Relaxed surfaces of KLiNi6Sb2O12 (C2/m)

Miller indices refer to the conventional cell with roughly a = 5.2 Å, b = 9.0 Å, c = 11.4 Å, beta = 98.5°. A slab's termination, or an adsorbate's site, needn't be the most stable one. Unless it was free, the lattice is the bulk crystal's, which may come from another functional.

A (13-3) slab (5 K, 5 Li, 30 Ni, 60 O and 10 Sb atoms, net moment 20 μB), relaxed in r2SCAN+U:
110
Lattice="9.1087 0 0 2.7108 13.1218 0 0 0 25.5736" pbc="T T F"
O 7.227 9.083 7.615
O 4.23 8.933 7.661
O 10.181 8.899 7.822
Ni 2.725 9.891 8.088
Ni 5.621 10.094 8.1
Sb 8.732 10.036 8.227
K 5.62 6.909 8.317
O 10.062 11.602 8.282
O 4.46 1.438 8.445
O 4.246 11.732 8.447
O 7.381 11.738 8.356
Li 11.633 12.879 8.388
O 1.72 1.453 8.521
Ni 5.778 13.001 8.469
Ni 8.814 13.104 8.512
O 7.579 1.383 8.572
Ni 6.151 2.795 8.634
Ni 9.143 2.764 8.604
O 1.594 4.078 8.636
O 4.611 4.097 8.644
Sb 3.103 2.89 8.673
O 7.659 4.107 8.736
O 2.675 10.156 10.118
O 5.705 10.148 10.164
O 8.727 10.071 10.165
K 10.492 7.855 10.407
Sb 4.183 11.313 10.409
Ni 7.244 11.39 10.429
Ni 10.246 11.368 10.425
O 5.629 12.924 10.523
Ni 7.638 1.261 10.604
O 2.788 12.942 10.559
O 8.794 13.003 10.638
Li 4.512 1.166 10.703
Ni 1.507 1.268 10.662
O 3.067 2.74 10.658
O 9.102 2.797 10.692
O 6.246 2.867 10.724
Ni 1.585 4.322 10.728
Ni 4.659 4.355 10.721
Sb 7.68 4.39 10.662
O 3.115 5.61 10.933
O 6.201 5.612 10.867
O 9.172 5.571 10.922
O 4.227 11.453 12.353
O 7.278 11.538 12.443
O 10.261 11.504 12.46
Ni 2.721 12.738 12.645
O 7.468 1.143 12.696
O 4.667 1.197 12.747
Ni 5.721 12.749 12.668
Sb 8.78 12.708 12.704
O 1.591 1.239 12.815
Ni 3.107 2.673 12.8
Ni 6.105 2.703 12.773
Li 9.161 2.688 12.787
O 7.622 4.137 12.758
O 4.546 4.179 12.827
K 5.962 9.249 12.787
O 1.745 4.233 12.878
Ni 6.202 5.749 12.905
Sb 3.143 5.79 12.87
Ni 9.203 5.76 12.929
O 1.662 6.994 13.114
O 4.645 6.959 13.13
O 7.696 7.045 13.221
O 8.808 12.888 14.64
O 2.752 12.927 14.652
O 5.723 12.886 14.706
Ni 7.628 1.054 14.846
O 2.967 2.509 14.849
Sb 1.533 0.987 14.912
Ni 4.554 1.021 14.853
O 6.145 2.636 14.916
O 9.219 2.579 14.881
Ni 7.705 4.108 14.911
Li 4.7 4.21 14.871
O 3.13 5.495 14.936
Ni 1.575 4.115 14.969
O 9.135 5.556 15.014
O 6.295 5.574 15.051
Ni 1.678 7.13 15.149
Ni 4.679 7.108 15.144
Sb 7.74 7.185 15.165
K 10.54 10.643 15.167
O 6.219 8.35 15.409
O 3.197 8.427 15.408
O 9.249 8.342 15.456
O 1.554 1.269 16.837
O 4.602 1.279 16.93
O 7.619 1.298 16.938
Sb 6.11 2.486 16.901
Ni 3.061 2.581 16.939
Ni 9.179 2.612 16.97
O 1.633 3.993 17.001
O 4.753 3.938 17.128
O 7.493 3.923 17.052
Ni 3.11 5.394 17.061
Ni 6.145 5.497 17.105
O 7.677 6.766 17.127
Li 9.399 5.619 17.186
O 4.542 6.76 17.218
O 1.862 6.896 17.292
Sb 3.191 8.462 17.346
K 6.303 11.589 17.256
Ni 6.302 8.404 17.474
Ni 9.198 8.607 17.485
O 10.851 9.599 17.752
O 7.694 9.565 17.913
O 4.696 9.415 17.959

A (111) slab (3 K, 3 Li, 18 Ni, 36 O and 6 Sb atoms, net moment 12 μB), relaxed in r2SCAN+U:
66
Lattice="5.2288 0 0 1.4533 12.9794 0 0 0 27.2328" pbc="T T F"
O 0.627 4.514 7.916
O 3.994 12.508 7.956
Ni 4.279 5.645 8.369
Ni 0.886 0.089 8.57
Ni 5.003 2.955 8.612
O 2.624 6.558 8.608
O 3.361 3.942 9.116
O 4.524 1.141 9.199
O 1.379 11.507 9.219
Sb 1.706 5.132 9.504
K 1.152 8.675 9.644
Sb 4.908 12.347 9.622
Li 2.63 2.336 9.99
O 5.272 6.029 10.029
O 0.843 3.296 10.317
O 1.832 0.492 10.425
O 4.076 10.812 10.476
Ni 4.323 4.468 10.967
Ni 2.319 11.612 11.033
Ni 5.259 1.502 11.064
O 2.517 5.234 11.302
O 5.717 12.724 11.544
O 3.546 2.48 11.781
O 1.475 10.025 11.875
Ni 2.602 0.737 12.345
Ni 1.706 3.696 12.267
Ni 4.927 10.837 12.308
O 5.165 4.496 12.793
O 0.778 1.829 12.953
O 3.182 11.895 13.044
O 4.039 9.24 13.172
Li 0 0 13.616
Sb 4.353 2.957 13.629
K 3.341 6.49 13.616
Sb 2.329 10.023 13.604
O 2.643 3.739 14.061
O 3.5 1.084 14.189
O 5.904 11.15 14.28
O 1.517 8.483 14.44
Ni 1.755 2.142 14.925
Ni 4.081 12.243 14.887
Ni 4.976 9.284 14.966
O 5.207 2.955 15.358
O 3.136 10.499 15.452
O 0.965 0.256 15.689
O 4.165 7.746 15.931
Ni 4.364 1.367 16.2
Ni 1.423 11.477 16.168
Ni 2.359 8.512 16.266
O 2.606 2.167 16.757
O 4.85 12.487 16.808
O 5.839 9.683 16.916
O 1.41 6.951 17.204
Li 4.052 10.643 17.243
Sb 1.774 0.632 17.611
K 5.53 4.305 17.589
Sb 4.976 7.847 17.729
O 5.303 1.473 18.014
O 2.158 11.838 18.034
O 3.321 9.037 18.117
O 4.058 6.421 18.625
Ni 1.68 10.024 18.621
Ni 5.796 12.89 18.663
Ni 2.403 7.335 18.864
O 2.688 0.471 19.277
O 6.055 8.466 19.317

A (11-2) slab (3 K, 3 Li, 18 Ni, 36 O and 6 Sb atoms, net moment 12 μB), relaxed in r2SCAN+U with the first 25 atoms held:
66
Lattice="5.2288 0 0 -1.0253 13.3596 0 0 0 28.1192" pbc="T T F"
Li 2.66 2.454 12.141
Ni 1.814 5.375 12.12
Ni 2.48 12.892 12.162
O 4.244 12.068 12.666
O 4.388 1.48 12.858
O 3.637 4.388 12.89
O 2.745 6.996 12.863
Ni 0.889 0.356 13.45
Ni 0.082 3.265 13.409
Sb 4.454 6.246 13.362
O 0.87 5.091 14.027
O 1.63 12.951 13.962
O 1.88 2.27 14.092
K 0.862 10.36 14.06
O 0.095 7.77 14.157
Ni 2.668 4.096 14.71
Ni 1.861 7.005 14.669
Sb 3.525 1.115 14.757
O 4.342 2.972 15.23
O 0.005 0.364 15.256
O 3.591 5.88 15.261
O 2.71 8.653 15.453
Ni 0.936 1.986 15.999
Li 0.091 4.907 15.978
Ni 4.474 7.828 15.957
O 2.754 3.582 7.785
Ni 4.411 3.033 8.418
Li 0.402 0.221 8.567
O 0.128 4.591 9.003
O 0.864 1.974 9.102
O 0.803 12.507 9.145
Sb 1.828 3.81 9.453
Ni 2.593 0.882 9.726
Ni 2.429 11.483 9.686
O 4.069 10.578 9.99
O 3.45 2.613 10.198
O 3.41 13.226 10.179
O 2.694 5.323 10.287
K 3.434 7.966 10.492
Ni 4.461 4.593 10.849
Ni 0.009 1.691 10.944
Sb -0.184 11.977 10.892
O 1.664 0.509 11.448
O 0.961 3.461 11.386
O 1.526 11.21 11.392
O 0.055 6.233 11.595
O 2.686 1.095 16.482
O 1.811 3.845 16.599
O 1.077 6.789 16.615
O 0.237 9.497 16.648
Ni 2.71 5.668 17.216
Ni 3.474 2.787 17.289
Sb 1.919 8.703 17.276
O 0.024 2.026 17.784
O 3.575 7.481 17.77
K 3.379 12.771 17.846
O 4.49 4.711 17.912
O 2.894 10.169 18.056
Ni 0.187 6.488 18.427
Ni -0.709 9.232 18.377
Sb 0.836 3.527 18.718
O 0.876 8.241 18.914
O 1.79 5.287 18.965
O 2.557 2.724 19.081
Ni 3.457 4.337 19.705
O -0.133 3.673 20.346

A (13-3) slab (5 K, 5 Li, 30 Ni, 60 O and 10 Sb atoms, net moment 20 μB), relaxed in r2SCAN+U:
110
Lattice="9.1087 0 0 2.7108 13.1218 0 0 0 27.9697" pbc="T T F"
O 3.132 2.818 7.49
O 7.238 9.194 8.711
O 10.317 9.253 8.684
Ni 2.546 10.514 9.219
Sb 3.085 3.031 9.296
Sb 8.772 10.195 9.278
Ni 5.873 10.387 9.3
O 7.368 11.775 9.424
O 10.087 11.778 9.382
K 6.116 6.47 9.504
O 4.275 11.611 9.47
Ni 3.059 0.079 9.596
Li 9.075 0.251 9.602
Ni 6.07 0.16 9.671
O 1.661 1.5 9.767
O 4.493 1.471 9.787
O 7.574 1.504 9.762
Ni 9.154 2.909 9.807
Ni 6.105 2.892 9.854
O 1.592 4.148 9.885
O 4.591 4.167 9.888
O 7.63 4.232 9.975
O 8.778 10.11 11.196
O 2.709 10.213 11.159
O 5.704 10.172 11.248
Sb 4.206 11.393 11.57
Ni 7.278 11.454 11.571
Ni 10.273 11.465 11.567
O 5.63 12.888 11.613
O 2.835 12.946 11.652
Ni 7.629 1.317 11.781
Ni 1.593 1.397 11.798
Li 4.48 1.441 11.795
K 10.448 7.926 11.797
O 8.818 12.968 11.759
O 9.063 2.823 11.903
Ni 1.636 4.325 11.882
Ni 4.569 4.327 11.897
Sb 7.674 4.403 11.921
O 3.045 2.814 11.955
O 6.25 2.881 11.95
O 6.176 5.616 12.11
O 9.173 5.59 12.162
O 3.101 5.695 12.181
O 4.241 11.438 13.499
O 7.298 11.519 13.557
O 10.273 11.502 13.574
O 7.492 1.111 13.829
Ni 2.723 12.775 13.8
Ni 5.761 12.769 13.833
O 4.674 1.149 13.895
Sb 8.785 12.727 13.859
O 1.582 1.2 13.97
Ni 3.103 2.685 13.961
Ni 6.11 2.692 14.009
Li 9.161 2.688 13.985
O 7.63 4.176 14
K 5.962 9.249 13.985
O 4.539 4.227 14.075
O 1.72 4.265 14.141
Ni 6.163 5.729 14.137
Sb 3.139 5.771 14.111
Ni 9.201 5.723 14.169
O 1.651 6.996 14.396
O 4.625 6.979 14.413
O 7.682 7.059 14.47
O 8.823 12.803 15.789
O 2.75 12.908 15.808
O 5.748 12.882 15.86
Sb 1.538 0.973 16.048
O 2.963 2.495 16.02
O 6.168 2.562 16.014
Ni 4.644 1.049 16.073
Ni 7.576 1.051 16.088
O 9.258 2.554 16.067
Li 4.732 3.935 16.174
Ni 7.619 3.979 16.172
Ni 1.584 4.059 16.189
O 3.106 5.53 16.211
K 10.584 10.572 16.172
O 9.088 5.552 16.318
O 6.293 5.61 16.357
Ni 1.651 7.033 16.403
Ni 4.646 7.044 16.398
Sb 7.718 7.105 16.4
O 6.22 8.326 16.722
O 9.214 8.284 16.811
O 3.146 8.388 16.773
O 1.582 1.144 17.995
O 4.621 1.21 18.081
O 7.621 1.228 18.084
Ni 3.108 2.484 18.116
Ni 9.167 2.467 18.163
O 1.638 3.872 18.208
O 4.72 3.905 18.182
O 7.552 3.876 18.203
Ni 3.143 5.216 18.299
Li 9.247 5.126 18.367
Ni 6.154 5.297 18.373
O 4.556 6.723 18.546
O 7.648 6.887 18.5
K 5.807 12.028 18.466
O 1.837 6.72 18.588
Sb 6.128 2.345 18.674
Ni 6.05 8.111 18.669
Sb 3.151 8.303 18.691
Ni 9.377 7.983 18.751
O 10.715 9.245 19.286
O 4.686 9.304 19.259
O 6.08 2.559 20.479

A (11-1) slab (3 K, 3 Li, 18 Ni, 36 O and 6 Sb atoms, net moment 12 μB), relaxed in r2SCAN+U with the first 24 atoms held:
66
Lattice="5.2288 0 0 1.5439 11.5612 0 0 0 28.8604" pbc="T T F"
Li 2.66 1.041 12.213
K 3.432 6.822 12.213
O 5.932 11.447 12.567
Ni 2.433 10.189 12.752
O 5.279 4.749 12.962
O 4.199 9.298 12.981
Ni 1.814 3.804 13.163
O 3.637 2.618 13.562
Ni 5.311 1.386 13.679
O 1.88 0.22 13.993
Sb 5.069 10.471 14.236
O 2.745 5.087 14.402
O 1.549 9.598 14.458
Sb 4.454 4.214 14.624
O 0.87 2.904 14.868
Ni 2.668 1.739 15.182
O 4.342 0.506 15.299
Ni 2.48 10.881 15.698
O 5.324 5.387 15.879
O 4.244 9.936 15.899
Ni 1.861 4.496 16.109
O 3.591 3.239 16.294
Li 5.319 2.083 16.647
K 6.091 7.863 16.647
O 3.411 10.476 8.276
K 1.415 5.97 8.429
O 1.416 8.44 8.404
Ni 4.997 9.369 8.459
O 2.803 3.676 8.552
Ni 4.453 2.779 8.901
O 0.899 1.647 9.232
Ni 2.563 0.355 9.35
O 5.916 10.789 9.649
Sb 2.378 9.505 9.688
O 5.397 4.129 9.945
O 4.048 8.507 9.972
Sb 1.847 3.152 10.158
O 3.459 1.853 10.435
Ni 5.236 0.697 10.798
O 3.212 11.047 10.941
Ni 5.034 9.805 11.262
O 2.688 4.35 11.426
O 1.596 8.91 11.388
Ni 4.464 3.483 11.683
O 0.947 2.252 11.889
O 1.797 0.894 16.981
Ni 5.061 11.22 17.168
O 2.728 5.755 17.448
O 1.601 10.346 17.428
Ni 4.494 4.841 17.587
O 1.081 3.664 17.913
Ni 2.728 2.405 18.04
O 4.521 1.271 18.405
Sb 2.456 11.469 18.744
O 5.431 6.14 18.841
O 4.161 10.597 18.879
Sb 1.905 5.27 19.14
O 3.546 3.833 19.344
Ni 5.36 2.764 19.431
O 1.874 1.516 19.664
Ni 3.556 0.299 19.97
Ni 4.516 5.388 20.402
O 1.526 11.138 20.386
O 2.857 6.237 20.47
O 0.895 4.177 20.562
Li 2.337 3.002 20.779

A (22-3) slab (5 K, 5 Li, 30 Ni, 60 O and 10 Sb atoms, net moment 20 μB), relaxed in r2SCAN+U with the first 48 atoms held:
110
Lattice="5.2288 0 0 0.5186 24.567 0 0 0 28.0115" pbc="T T F"
O 1.584 9.414 11.819
Li 4.204 13.196 11.886
O 1.594 16.977 11.953
O 3.439 2.311 12.074
Sb 1.384 22.836 12.174
Ni 3.358 16.084 12.321
O 0.703 12.122 12.442
O 3.093 22.017 12.55
Ni 5.237 1.221 12.593
O 2.664 4.936 12.621
O 1.683 0.03 12.931
K 3.432 7.51 12.929
Ni 2.433 10.919 12.851
O 5.181 14.99 12.927
Ni 4.43 4.101 13.007
O 4.199 10.084 13.238
Ni 1.626 13.799 13.265
O 4.289 17.57 13.309
O 0.931 2.898 13.416
Ni 4.024 23.503 13.537
Sb 0.769 16.751 13.684
O 3.424 12.709 13.784
O 0.559 22.61 13.906
Li 2.66 1.824 13.972
O 5.279 5.606 14.039
O 2.414 15.506 14.16
Sb 5.069 11.465 14.26
Ni 1.814 4.713 14.408
O 4.388 0.751 14.529
O 1.549 10.646 14.636
Ni 4.212 14.417 14.68
O 1.639 18.132 14.707
Ni 1.408 24.115 14.937
O 3.637 3.619 15.014
O 0.657 13.226 15.017
K 2.406 20.706 15.016
Ni 3.405 17.297 15.094
O 3.174 23.279 15.324
Ni 0.082 2.427 15.352
O 2.745 6.199 15.395
O 5.135 16.093 15.503
Ni 2.48 12.131 15.623
Sb 4.454 5.38 15.771
O 1.88 1.338 15.871
O 4.244 11.238 15.992
Li 1.634 15.02 16.059
O 4.254 18.802 16.126
O 0.87 4.135 16.247
O 4.394 15.09 7.764
Ni 0.809 14.345 8.291
O 3.411 10.402 8.452
Ni 4.995 9.356 8.823
O 2.479 13.29 8.872
O 1.408 8.406 8.966
Ni 4.097 12.051 9.214
O 1.708 15.84 9.151
K 1.276 5.979 9.257
Sb 3.426 14.994 9.403
O 0.706 10.952 9.727
O 2.799 3.793 9.895
Sb 2.375 9.705 10.013
O 5.017 13.698 10.005
Ni 4.44 2.938 10.386
O 4.044 8.764 10.471
O 4.255 16.331 10.542
O 2.388 23.513 10.518
Ni 1.569 12.655 10.552
O 0.894 1.889 10.89
Ni 0.793 15.472 10.92
K 5.124 18.88 10.938
Ni 4.015 22.5 10.892
O 3.214 11.438 10.954
Ni 2.562 0.582 11.232
O 0.146 4.445 11.207
O 5.633 21.529 11.151
O 2.487 14.334 11.413
Sb 1.836 3.528 11.55
Ni 5.039 10.296 11.464
O 4.911 24.137 11.795
Sb 3.514 0.055 16.41
Ni 0.793 17.914 16.462
Ni 2.715 2.978 16.644
O 3.334 13.902 16.628
O 0.509 23.812 16.737
O 0.184 6.656 16.872
K 0.782 9.359 16.889
Ni 5.069 12.733 17.004
O 2.632 16.811 17.017
O 4.464 1.838 17.085
Ni 1.838 5.741 17.056
O 1.603 11.895 17.434
Ni 4.275 15.594 17.363
O 3.457 4.625 17.453
O 1.738 19.422 17.459
Ni 0.931 0.668 17.589
Li 4.884 3.498 17.902
O 0.842 14.537 17.94
Sb 3.445 18.622 17.893
O 2.594 0.041 18.098
O 5.091 17.242 18.369
Sb 2.464 13.263 18.504
Ni 1.678 16.207 18.662
O 4.164 12.412 18.813
O 4.4 19.813 19.027
O 3.426 15.008 19.133
Ni 0.829 18.959 19.128
O 2.44 17.806 19.507
Ni 5.106 13.864 19.644
Li 3.886 16.693 19.923
O 1.53 13.202 20.179
